Relaxed point defects in DyTm3O6 (Ia-3)

Each is one defect in a periodic cell, named by the atoms that it adds and removes. Nearby atoms may have rearranged, and its site needn't be the most stable one. Unless it was free, the lattice is the bulk crystal's, which may come from another functional.

One O vacancy (Dy8O47Tm24), relaxed in r2SCAN:
79
Lattice="0 0 -10.4382 0 10.4382 0 10.4382 10.4382 -10.4382" pbc="T T T"
Tm 10.436 18.269 -20.54
O 9.319 12.012 -19.624
O 9.188 16.778 -19.31
Tm 10.102 10.441 -18.268
Dy 7.832 18.261 -18.266
O 9.189 14.534 -17.229
O 9.321 19.311 -16.904
O 8.882 11.684 -16.773
O 6.787 16.912 -16.772
Tm 7.823 10.11 -15.659
Tm 7.837 15.329 -15.656
Tm 5.24 13.07 -15.317
Tm 10.433 18.265 -15.32
O 6.796 11.699 -14.528
O 8.874 16.912 -14.534
O 4.1 6.794 -14.411
O 6.339 8.876 -14.412
O 9.325 14.093 -14.409
O 9.188 9.325 -14.088
O 3.976 11.566 -14.134
O 6.474 14.549 -14.08
Tm 5.555 10.448 -13.055
Tm 4.883 5.222 -13.046
Dy 2.61 7.825 -13.045
Dy 7.827 7.833 -13.048
Dy 7.83 13.055 -13.043
Tm 10.102 15.662 -13.046
O 3.97 9.328 -12.015
O 9.195 11.565 -12.007
O 6.467 16.78 -12.003
O 6.335 12.014 -11.687
O 4.099 14.086 -11.685
O 9.316 17.229 -11.683
O 3.652 6.47 -11.561
O 6.786 9.197 -11.564
O 1.574 11.689 -11.555
O 8.871 14.415 -11.553
Tm 5.223 7.829 -10.779
Tm 10.435 13.051 -10.776
Tm 2.607 4.892 -10.448
Tm 2.608 10.102 -10.437
Tm 7.834 10.774 -10.445
Tm 7.824 15.992 -10.433
Tm 5.215 13.047 -10.092
O 1.565 6.471 -9.32
O 8.87 9.194 -9.318
O 3.653 11.682 -9.286
O 6.782 14.405 -9.306
O 1.114 3.662 -9.197
O 6.333 6.786 -9.188
O 4.086 8.856 -9.205
O 3.959 4.113 -8.884
O 1.244 9.324 -8.871
O 6.473 11.54 -8.892
Dy 2.585 2.628 -7.856
Tm 4.929 10.397 -7.868
Tm 0.329 5.225 -7.829
Dy 2.603 7.833 -7.83
Dy 7.809 13.035 -7.811
Tm 5.546 15.653 -7.819
O 3.97 6.351 -6.787
O 6.474 9.306 -6.793
O 1.275 11.56 -6.79
O 1.116 6.792 -6.466
O 3.655 9.217 -6.352
O 6.359 14.118 -6.437
O 1.558 3.98 -6.348
Tm 0.003 2.615 -5.555
Tm 5.219 7.836 -5.556
Tm 2.614 5.551 -5.224
Tm 2.583 10.749 -5.203
O 3.662 3.98 -4.089
O 1.565 9.185 -4.095
O 1.114 1.562 -3.968
O 1.251 6.336 -3.652
Tm 0.331 10.44 -2.603
Dy 2.613 13.049 -2.616
O 1.248 4.097 -1.576
O 1.12 8.872 -1.245
